Relaxed structures from a DFT study of Sc(cyclo[C(CH2)CHCHCHCH])(MeCp)2 adsorbed on Al/Sc-terminated Al3Sc(111)

They can include metastable forms and reference structures, such as a clean host or a free molecule. Learned potentials proposed many of the starting structures, and made any amorphous part.

A slab (Al84C18H20Sc29), relaxed in rev-vdW-DF2 with the first 56 atoms held:
151
Lattice="15.3199 0 0 -7.66 13.2674 0 0 0 27.5" pbc="T T F"
Sc 0 0 6
Al 7.66 0 6
Al 2.736 0.948 6
Al 10.396 0.948 6
Sc 5.471 1.895 6
Al 13.131 1.895 6
Al 0.547 2.843 6
Al 8.207 2.843 6
Al 3.283 3.791 6
Sc 10.943 3.791 6
Al -1.641 4.738 6
Al 6.019 4.738 6
Sc 1.094 5.686 6
Al 8.754 5.686 6
Al -3.83 6.634 6
Al 3.83 6.634 6
Al -1.094 7.581 6
Sc 6.566 7.581 6
Al 1.641 8.529 6
Al 9.301 8.529 6
Sc -3.283 9.477 6
Al 4.377 9.477 6
Al -0.547 10.424 6
Al 7.113 10.424 6
Al -5.471 11.372 6
Sc 2.189 11.372 6
Al -2.736 12.32 6
Al 4.924 12.32 6
Al 6.019 0.316 8.364
Al 13.678 0.316 8.364
Al 1.094 1.264 8.364
Sc 8.754 1.264 8.364
Al 3.83 2.211 8.364
Al 11.49 2.211 8.364
Sc -1.094 3.159 8.364
Al 6.566 3.159 8.364
Al 1.641 4.107 8.364
Al 9.301 4.107 8.364
Sc 4.377 5.054 8.364
Al 12.037 5.054 8.364
Al -0.547 6.002 8.364
Al 7.113 6.002 8.364
Al 2.189 6.95 8.364
Sc 9.848 6.95 8.364
Al -2.736 7.897 8.364
Al 4.924 7.897 8.364
Sc 0 8.845 8.364
Al 7.66 8.845 8.364
Al -4.924 9.793 8.364
Al 2.736 9.793 8.364
Al -2.189 10.74 8.364
Sc 5.471 10.74 8.364
Al 0.547 11.688 8.364
Al 8.207 11.688 8.364
Sc -4.377 12.636 8.364
Al 3.283 12.636 8.364
Sc 12.039 0.632 10.731
Sc 2.189 2.534 10.729
Sc 7.658 4.425 10.726
Al 0.534 7.293 10.748
Sc 3.276 8.217 10.73
Sc 8.754 10.109 10.725
Sc -1.09 12.017 10.716
Al 4.356 0.625 10.762
Al -0.558 1.613 10.774
Al 7.148 1.581 10.775
Al 9.822 2.493 10.762
Al 4.916 3.508 10.771
Al 12.611 3.462 10.758
Al -0.025 4.397 10.771
Al 2.77 5.368 10.775
Al 10.37 5.384 10.759
Sc -2.217 6.313 10.774
Al 5.448 6.301 10.774
Al 8.23 7.254 10.757
Al -4.369 8.228 10.847
Al -1.66 9.176 10.815
Al 6.004 9.187 10.776
Al 1.07 10.084 10.772
Al -3.823 11.059 10.815
Al 3.865 11.051 10.78
Al 6.539 11.978 10.783
Al -5.993 12.964 10.75
Al 1.638 12.983 10.775
Sc 10.942 3.752 13.024
Sc -0.006 0.016 13.057
Sc 5.476 1.919 13.059
Sc 1.1 5.689 13.054
Al -0.997 7.622 13.073
Sc 6.56 7.579 13.056
Al 9.262 8.457 13.1
Al -0.463 10.434 13.143
Sc 2.203 11.379 13.062
Al -5.497 11.503 13.093
Al -2.753 12.431 13.129
Al -1.628 4.662 13.198
Al 8.764 5.68 13.221
Al 7.675 0.022 13.278
Al 10.379 0.947 13.269
Al 2.739 0.961 13.268
Al 13.143 1.897 13.273
Al 8.215 2.819 13.262
Al 0.538 2.853 13.28
Al 3.293 3.823 13.27
Al 6.004 4.751 13.261
Al 3.836 6.621 13.268
Al 1.638 8.541 13.262
Al 4.394 9.496 13.271
Al 7.113 10.426 13.279
Al 4.937 12.297 13.278
Al 11.46 6.548 13.377
Sc -3.293 9.552 13.493
C -3.61 6.826 15.532
H -2.683 6.248 15.644
C -4.614 9.218 15.602
H -0.189 6.63 15.73
C -3.525 8.285 15.657
H -1.301 8.691 15.715
H 9.652 8.955 15.686
C -4.086 10.538 15.712
C -2.319 9.069 15.783
C -2.681 10.456 15.8
H -4.676 11.448 15.802
H 10.819 6.343 15.949
H -1.992 11.289 15.932
H 0.743 9.065 16.508
C -0.374 6.533 16.803
H -1.402 4.549 16.94
C -1.019 5.439 17.439
C 0.774 8.748 17.561
Sc -2.513 7.401 17.811
C 0.001 7.483 17.79
H 9.665 7.487 17.818
H 1.836 8.599 17.816
H 0.404 9.58 18.181
H -4.413 9.858 18.171
C 10.466 7.692 18.524
C -4.205 8.938 18.713
C -1.055 5.709 18.826
C -0.434 6.973 19.041
C 11.053 6.758 19.416
H 10.785 5.708 19.515
H -2.047 10.591 19.483
H -1.475 5.062 19.593
C -3.221 8.79 19.73
H -0.28 7.454 20.005
C -3.275 7.441 20.167
C -2.347 9.883 20.271
H -1.436 9.484 20.738
H -2.647 7.003 20.938
H -2.882 10.464 21.039

A slab (Al84C18H20Sc29), relaxed in rev-vdW-DF2 with the first 56 atoms held:
151
Lattice="15.3199 0 0 -7.66 13.2674 0 0 0 27.5" pbc="T T F"
Sc 0 0 6
Al 7.66 0 6
Al 2.736 0.948 6
Al 10.396 0.948 6
Sc 5.471 1.895 6
Al 13.131 1.895 6
Al 0.547 2.843 6
Al 8.207 2.843 6
Al 3.283 3.791 6
Sc 10.943 3.791 6
Al -1.641 4.738 6
Al 6.019 4.738 6
Sc 1.094 5.686 6
Al 8.754 5.686 6
Al -3.83 6.634 6
Al 3.83 6.634 6
Al -1.094 7.581 6
Sc 6.566 7.581 6
Al 1.641 8.529 6
Al 9.301 8.529 6
Sc -3.283 9.477 6
Al 4.377 9.477 6
Al -0.547 10.424 6
Al 7.113 10.424 6
Al -5.471 11.372 6
Sc 2.189 11.372 6
Al -2.736 12.32 6
Al 4.924 12.32 6
Al 6.019 0.316 8.364
Al 13.678 0.316 8.364
Al 1.094 1.264 8.364
Sc 8.754 1.264 8.364
Al 3.83 2.211 8.364
Al 11.49 2.211 8.364
Sc -1.094 3.159 8.364
Al 6.566 3.159 8.364
Al 1.641 4.107 8.364
Al 9.301 4.107 8.364
Sc 4.377 5.054 8.364
Al 12.037 5.054 8.364
Al -0.547 6.002 8.364
Al 7.113 6.002 8.364
Al 2.189 6.95 8.364
Sc 9.848 6.95 8.364
Al -2.736 7.897 8.364
Al 4.924 7.897 8.364
Sc 0 8.845 8.364
Al 7.66 8.845 8.364
Al -4.924 9.793 8.364
Al 2.736 9.793 8.364
Al -2.189 10.74 8.364
Sc 5.471 10.74 8.364
Al 0.547 11.688 8.364
Al 8.207 11.688 8.364
Sc -4.377 12.636 8.364
Al 3.283 12.636 8.364
Sc 12.042 0.641 10.719
Sc 2.19 2.534 10.728
Sc 7.664 4.427 10.729
Sc -2.178 6.324 10.734
Al 5.465 6.295 10.749
Al 6.037 9.187 10.75
Sc 8.761 10.111 10.724
Sc -1.102 12.011 10.721
Al 4.349 0.616 10.777
Al -0.55 1.614 10.777
Al 7.143 1.587 10.763
Al 9.828 2.522 10.755
Al 4.914 3.51 10.774
Al 12.625 3.478 10.78
Al -0.016 4.402 10.776
Al 2.776 5.366 10.772
Al 10.396 5.399 10.771
Al 0.543 7.3 10.758
Al 8.263 7.256 10.763
Al -4.388 8.194 10.775
Sc 3.308 8.227 10.768
Al -1.604 9.155 10.769
Al 1.104 10.131 10.819
Al -3.845 11.088 10.776
Al 3.818 11.067 10.849
Al 6.56 11.986 10.759
Al 1.643 12.95 10.818
Al -5.984 12.954 10.776
Sc 6.595 7.556 13.015
Sc 0.012 0.005 13.059
Al 7.614 0.111 13.127
Al 10.348 1.058 13.102
Sc 5.458 1.911 13.059
Sc 10.947 3.809 13.059
Sc 1.092 5.679 13.056
Al 1.55 8.486 13.1
Sc -3.292 9.479 13.061
Al -0.612 10.37 13.136
Al 5.005 12.304 13.097
Al 3.859 6.571 13.184
Al 7.125 10.413 13.216
Al 2.737 0.932 13.266
Al 13.139 1.902 13.28
Al 0.53 2.85 13.273
Al 8.207 2.851 13.271
Al 3.292 3.808 13.273
Al -1.632 4.719 13.273
Al 6.012 4.739 13.264
Al 8.773 5.706 13.269
Al 11.476 6.643 13.269
Al -1.091 7.596 13.278
Al 9.315 8.507 13.264
Al 4.46 9.454 13.303
Al -5.463 11.39 13.271
Al -2.758 12.331 13.277
Sc 2.146 11.43 13.507
C 4.082 9.521 15.414
H 3.747 8.487 15.564
C 3.3 12.002 15.648
C 3.075 10.576 15.683
H 4.268 12.494 15.698
C 2.045 12.657 15.745
H 9.555 0.463 15.845
H 1.123 9.442 15.784
H 5.106 9.725 15.755
C 1.646 10.393 15.754
C 1.028 11.673 15.792
H -0.037 11.858 15.92
H 4.665 6.401 16.16
H 1.901 7.353 16.309
H 7.331 9.192 16.931
H 5.951 11.556 16.86
H 4.013 5.067 17.106
C 4.431 6.084 17.191
C 2.261 7.534 17.324
H 5.376 6.011 17.749
C 5.569 11.175 17.806
C 3.46 7 17.873
Sc 3.718 9.504 17.857
C 7.213 9.167 18.026
H 0.664 8.834 18.205
H 7.08 8.118 18.331
C 1.608 8.304 18.321
H 3.919 12.602 18.311
H 8.166 9.513 18.457
C 6.076 10.032 18.484
C 4.511 11.727 18.573
C 3.539 7.455 19.215
C 2.401 8.262 19.494
C 5.327 9.895 19.682
C 4.358 10.932 19.736
H 4.329 7.193 19.914
H 2.17 8.738 20.444
H 5.483 9.13 20.438
H 3.641 11.099 20.537

A slab (Al84C18H20Sc29), relaxed in rev-vdW-DF2 with the first 56 atoms held:
151
Lattice="15.3199 0 0 -7.66 13.2674 0 0 0 27.5" pbc="T T F"
Sc 0 0 6
Al 7.66 0 6
Al 2.736 0.948 6
Al 10.396 0.948 6
Sc 5.471 1.895 6
Al 13.131 1.895 6
Al 0.547 2.843 6
Al 8.207 2.843 6
Al 3.283 3.791 6
Sc 10.943 3.791 6
Al -1.641 4.738 6
Al 6.019 4.738 6
Sc 1.094 5.686 6
Al 8.754 5.686 6
Al -3.83 6.634 6
Al 3.83 6.634 6
Al -1.094 7.581 6
Sc 6.566 7.581 6
Al 1.641 8.529 6
Al 9.301 8.529 6
Sc -3.283 9.477 6
Al 4.377 9.477 6
Al -0.547 10.424 6
Al 7.113 10.424 6
Al -5.471 11.372 6
Sc 2.189 11.372 6
Al -2.736 12.32 6
Al 4.924 12.32 6
Al 6.019 0.316 8.364
Al 13.678 0.316 8.364
Al 1.094 1.264 8.364
Sc 8.754 1.264 8.364
Al 3.83 2.211 8.364
Al 11.49 2.211 8.364
Sc -1.094 3.159 8.364
Al 6.566 3.159 8.364
Al 1.641 4.107 8.364
Al 9.301 4.107 8.364
Sc 4.377 5.054 8.364
Al 12.037 5.054 8.364
Al -0.547 6.002 8.364
Al 7.113 6.002 8.364
Al 2.189 6.95 8.364
Sc 9.848 6.95 8.364
Al -2.736 7.897 8.364
Al 4.924 7.897 8.364
Sc 0 8.845 8.364
Al 7.66 8.845 8.364
Al -4.924 9.793 8.364
Al 2.736 9.793 8.364
Al -2.189 10.74 8.364
Sc 5.471 10.74 8.364
Al 0.547 11.688 8.364
Al 8.207 11.688 8.364
Sc -4.377 12.636 8.364
Al 3.283 12.636 8.364
Sc 2.177 2.53 10.735
Sc 7.652 4.427 10.702
Sc -2.183 6.332 10.71
Sc 3.285 8.214 10.73
Sc 8.756 10.113 10.728
Sc -1.099 12.005 10.72
Al 4.351 0.615 10.775
Sc 12.009 0.627 10.786
Al -0.562 1.605 10.751
Al 7.137 1.57 10.76
Al 4.905 3.5 10.771
Al 12.567 3.491 10.823
Al -0.019 4.403 10.765
Al 2.771 5.365 10.779
Al 10.404 5.366 10.819
Al 5.444 6.296 10.777
Al 0.545 7.298 10.774
Al 8.241 7.273 10.758
Al -4.398 8.204 10.763
Al -1.606 9.164 10.775
Al 6.009 9.195 10.776
Al 1.068 10.075 10.763
Al 3.856 11.044 10.758
Al -3.84 11.088 10.772
Al 6.542 11.978 10.774
Al -5.986 12.948 10.773
Al 1.614 12.964 10.761
Al 9.856 2.543 10.866
Sc 2.189 11.333 13.03
Sc 0.013 0 13.056
Sc 5.466 1.895 13.054
Al 13.24 1.929 13.098
Al 8.161 2.796 13.093
Al -1.549 4.757 13.124
Sc 1.112 5.696 13.06
Al 8.736 5.786 13.096
Al -3.845 6.748 13.124
Sc 6.564 7.591 13.056
Sc -3.278 9.499 13.059
Al 6.01 4.74 13.24
Al 4.944 12.243 13.203
Al 0.005 13.259 13.205
Al 2.747 0.934 13.266
Al 0.539 2.858 13.271
Al 3.298 3.808 13.275
Al 3.844 6.614 13.281
Al -1.077 7.605 13.273
Al 1.625 8.53 13.266
Al 9.304 8.536 13.274
Al 4.393 9.477 13.273
Al -0.539 10.402 13.26
Al 7.107 10.428 13.277
Al -5.457 11.401 13.267
Al -2.747 12.333 13.26
Al 10.354 0.873 13.379
Sc 10.969 3.866 13.539
C 10.563 1.137 15.472
C 10.83 2.555 15.695
C 12.109 3.188 15.695
H 8.769 3.453 15.657
H 11.383 0.483 15.802
H 13.063 2.665 15.767
C 9.845 3.6 15.769
C 11.936 4.595 15.793
C 10.542 4.878 15.833
H 10.092 5.867 15.766
H 9.605 0.799 15.891
H -2.589 5.332 15.899
H 7.559 5.603 15.894
H 6.578 3.026 16.283
C 7.626 5.544 16.982
C 6.295 3.324 17.305
H 5.22 3.567 17.273
H 8.745 7.411 17.499
C 7.084 4.505 17.786
C 8.248 6.498 17.828
H 6.413 2.452 17.966
H 11.365 1.84 18.117
Sc 9.557 4.42 18.096
H 12.672 4.181 18.439
C 11.096 2.636 18.807
H 8.797 0.977 18.924
C 11.784 3.865 18.979
C 7.389 4.824 19.137
C 8.103 6.055 19.165
C 9.995 2.602 19.71
C 9.033 1.464 19.883
H 7.093 4.235 20.003
C 11.107 4.603 19.986
H 8.465 6.566 20.054
H 8.09 1.796 20.341
C 10.019 3.817 20.444
H 11.383 5.59 20.353
H 9.461 0.688 20.538
H 9.305 4.103 21.213

A slab (Al84C18H20Sc29), relaxed in rev-vdW-DF2 with the first 56 atoms held:
151
Lattice="15.3199 0 0 -7.66 13.2674 0 0 0 27.5" pbc="T T F"
Sc 0 0 6
Al 7.66 0 6
Al 2.736 0.948 6
Al 10.396 0.948 6
Sc 5.471 1.895 6
Al 13.131 1.895 6
Al 0.547 2.843 6
Al 8.207 2.843 6
Al 3.283 3.791 6
Sc 10.943 3.791 6
Al -1.641 4.738 6
Al 6.019 4.738 6
Sc 1.094 5.686 6
Al 8.754 5.686 6
Al -3.83 6.634 6
Al 3.83 6.634 6
Al -1.094 7.581 6
Sc 6.566 7.581 6
Al 1.641 8.529 6
Al 9.301 8.529 6
Sc -3.283 9.477 6
Al 4.377 9.477 6
Al -0.547 10.424 6
Al 7.113 10.424 6
Al -5.471 11.372 6
Sc 2.189 11.372 6
Al -2.736 12.32 6
Al 4.924 12.32 6
Al 6.019 0.316 8.364
Al 13.678 0.316 8.364
Al 1.094 1.264 8.364
Sc 8.754 1.264 8.364
Al 3.83 2.211 8.364
Al 11.49 2.211 8.364
Sc -1.094 3.159 8.364
Al 6.566 3.159 8.364
Al 1.641 4.107 8.364
Al 9.301 4.107 8.364
Sc 4.377 5.054 8.364
Al 12.037 5.054 8.364
Al -0.547 6.002 8.364
Al 7.113 6.002 8.364
Al 2.189 6.95 8.364
Sc 9.848 6.95 8.364
Al -2.736 7.897 8.364
Al 4.924 7.897 8.364
Sc 0 8.845 8.364
Al 7.66 8.845 8.364
Al -4.924 9.793 8.364
Al 2.736 9.793 8.364
Al -2.189 10.74 8.364
Sc 5.471 10.74 8.364
Al 0.547 11.688 8.364
Al 8.207 11.688 8.364
Sc -4.377 12.636 8.364
Al 3.283 12.636 8.364
Sc 12.042 0.635 10.725
Sc 2.19 2.535 10.729
Sc 7.665 4.426 10.729
Sc -2.178 6.323 10.733
Sc 8.758 10.11 10.727
Sc -1.103 12.011 10.719
Al 4.349 0.616 10.777
Al -0.55 1.613 10.777
Al 7.143 1.585 10.764
Al 9.829 2.521 10.753
Al 4.915 3.509 10.774
Al 12.625 3.476 10.78
Al -0.017 4.401 10.775
Al 2.777 5.367 10.768
Al 10.396 5.399 10.771
Al 5.466 6.295 10.751
Al 0.545 7.299 10.753
Al 8.262 7.255 10.763
Al -4.388 8.194 10.775
Sc 3.311 8.228 10.77
Al -1.601 9.156 10.772
Al 6.034 9.188 10.757
Al 1.106 10.132 10.818
Al -3.846 11.087 10.776
Al 3.819 11.064 10.848
Al 6.56 11.984 10.758
Al 1.641 12.948 10.818
Al -5.984 12.953 10.776
Sc 6.598 7.553 13.02
Sc 0.01 0.003 13.058
Al 7.614 0.102 13.132
Al 10.347 1.06 13.096
Sc 5.459 1.908 13.059
Sc 10.949 3.809 13.058
Sc 1.094 5.681 13.05
Al 1.552 8.496 13.085
Sc -3.291 9.478 13.061
Al -0.61 10.376 13.144
Al 5.004 12.29 13.102
Al 3.868 6.565 13.177
Al 7.119 10.411 13.223
Al 2.737 0.931 13.267
Al 13.14 1.901 13.28
Al 8.208 2.847 13.271
Al 0.531 2.851 13.274
Al 3.292 3.807 13.275
Al -1.629 4.72 13.272
Al 6.014 4.735 13.263
Al 8.775 5.703 13.268
Al 11.478 6.643 13.269
Al -1.089 7.597 13.279
Al 9.317 8.504 13.261
Al -5.462 11.39 13.27
Al -2.759 12.33 13.275
Al 4.462 9.429 13.378
Sc 2.155 11.428 13.502
C 4.111 9.496 15.536
C 3.378 11.986 15.615
H 3.754 8.464 15.657
H 1.143 9.482 15.739
C 3.123 10.574 15.67
H 4.361 12.45 15.694
C 2.136 12.675 15.727
H 9.677 0.486 15.818
H 1.883 7.078 15.815
C 1.694 10.419 15.79
C 1.098 11.722 15.809
H 5.113 9.686 15.937
H 0.039 11.932 15.943
H 4.627 6.367 16.148
C 1.993 7.194 16.896
H 4.118 4.963 17.08
C 4.325 6.043 17.158
H 0.065 8.17 17.483
C 3.118 6.774 17.661
H 5.318 11.417 17.664
H 5.186 6.167 17.832
C 1.036 7.77 17.771
Sc 3.005 9.281 17.855
H 6.645 9.029 18.308
H 2.86 12.363 18.262
C 4.65 11.029 18.431
C 3.365 11.535 18.753
C 2.847 7.111 19.012
C 1.565 7.726 19.084
C 6.203 9.128 19.311
C 4.935 9.928 19.286
H 6.038 8.118 19.713
C 2.842 10.748 19.811
H 3.506 6.898 19.85
H 6.957 9.615 19.949
H 1.074 8.081 19.987
C 3.814 9.769 20.143
H 1.873 10.878 20.288
H 3.718 9.017 20.922

A slab (Al84C18H20Sc29), relaxed in rev-vdW-DF2 with the first 56 atoms held:
151
Lattice="15.3199 0 0 -7.66 13.2674 0 0 0 27.5" pbc="T T F"
Sc 0 0 6
Al 7.66 0 6
Al 2.736 0.948 6
Al 10.396 0.948 6
Sc 5.471 1.895 6
Al 13.131 1.895 6
Al 0.547 2.843 6
Al 8.207 2.843 6
Al 3.283 3.791 6
Sc 10.943 3.791 6
Al -1.641 4.738 6
Al 6.019 4.738 6
Sc 1.094 5.686 6
Al 8.754 5.686 6
Al -3.83 6.634 6
Al 3.83 6.634 6
Al -1.094 7.581 6
Sc 6.566 7.581 6
Al 1.641 8.529 6
Al 9.301 8.529 6
Sc -3.283 9.477 6
Al 4.377 9.477 6
Al -0.547 10.424 6
Al 7.113 10.424 6
Al -5.471 11.372 6
Sc 2.189 11.372 6
Al -2.736 12.32 6
Al 4.924 12.32 6
Al 6.019 0.316 8.364
Al 13.678 0.316 8.364
Al 1.094 1.264 8.364
Sc 8.754 1.264 8.364
Al 3.83 2.211 8.364
Al 11.49 2.211 8.364
Sc -1.094 3.159 8.364
Al 6.566 3.159 8.364
Al 1.641 4.107 8.364
Al 9.301 4.107 8.364
Sc 4.377 5.054 8.364
Al 12.037 5.054 8.364
Al -0.547 6.002 8.364
Al 7.113 6.002 8.364
Al 2.189 6.95 8.364
Sc 9.848 6.95 8.364
Al -2.736 7.897 8.364
Al 4.924 7.897 8.364
Sc 0 8.845 8.364
Al 7.66 8.845 8.364
Al -4.924 9.793 8.364
Al 2.736 9.793 8.364
Al -2.189 10.74 8.364
Sc 5.471 10.74 8.364
Al 0.547 11.688 8.364
Al 8.207 11.688 8.364
Sc -4.377 12.636 8.364
Al 3.283 12.636 8.364
Al -0.569 1.615 10.75
Sc 2.178 2.521 10.732
Al 4.908 3.492 10.746
Sc 7.631 4.427 10.713
Sc -2.195 6.343 10.688
Sc 3.307 8.231 10.692
Sc 8.751 10.118 10.704
Al 3.856 11.052 10.748
Sc -1.095 12.005 10.693
Al 4.35 0.595 10.774
Sc 12.016 0.634 10.785
Al 7.132 1.572 10.752
Al 12.571 3.501 10.846
Al 0.008 4.454 10.847
Al 2.714 5.385 10.845
Al 10.386 5.35 10.82
Al 5.436 6.291 10.775
Al 0.581 7.247 10.837
Al 8.244 7.264 10.773
Al -4.402 8.212 10.768
Al -1.598 9.164 10.78
Al 6.013 9.203 10.771
Al 1.075 10.077 10.768
Al -3.832 11.059 10.8
Al 6.547 11.982 10.762
Al -5.975 12.936 10.775
Al 1.62 12.975 10.772
Al 9.854 2.562 10.858
Sc 5.47 1.878 13.045
Al 11.334 6.685 13.047
Sc 2.21 11.355 13.049
Al 13.218 1.917 13.127
Al 0.482 2.781 13.125
Al 8.165 2.802 13.104
Al 3.389 3.782 13.106
Al -1.6 4.733 13.108
Sc 6.558 7.592 13.056
Al -0.951 7.683 13.103
Sc -7.64 13.247 13.05
Al 8.708 5.755 13.169
Al 3.888 6.634 13.162
Al 9.257 8.548 13.21
Al 1.67 8.559 13.169
Sc -3.253 9.409 13.161
Al -0.507 10.45 13.198
Al 4.985 12.243 13.176
Al -0.026 13.26 13.169
Al 2.753 0.913 13.264
Al 10.329 0.912 13.265
Al 6.016 4.738 13.29
Al 4.396 9.479 13.278
Al 7.117 10.421 13.281
Al -5.448 11.367 13.269
Al -2.739 12.3 13.264
Sc 10.994 3.866 13.663
Sc 1.108 5.635 13.79
Sc -2.361 6.73 15.322
H -3.728 9.759 15.344
C 10.461 0.867 15.362
H 2.539 3.326 15.644
H 11.28 0.219 15.7
C 10.712 2.286 15.658
H 9.505 0.514 15.769
C 11.985 2.912 15.773
H 8.65 3.171 15.803
C 9.728 3.324 15.772
C 1.971 4.25 15.751
H 12.934 2.384 15.853
H -0.127 3.5 15.925
C 0.568 4.336 15.913
C 2.513 5.557 15.921
H 3.572 5.81 15.924
C -3.282 8.944 15.943
C 11.786 4.312 16.015
C 10.384 4.553 16.031
H 9.891 5.498 16.241
C 0.246 5.701 16.164
C 1.461 6.461 16.197
H 0.866 8.55 16.22
H -1.149 9.57 16.156
H 2.616 8.271 16.323
H 10.204 7.792 16.5
C -1.963 8.922 16.472
H -2.787 4.917 16.551
H -0.676 6.045 16.65
C 1.635 7.883 16.635
C -4.053 7.979 16.656
C -1.919 7.929 17.476
C -3.219 7.351 17.614
H 1.585 7.953 17.736
H -1.057 7.686 18.096
H 10.808 5.808 18.424
C -3.632 6.403 18.7
H -2.823 5.707 18.97
H -3.888 6.969 19.61
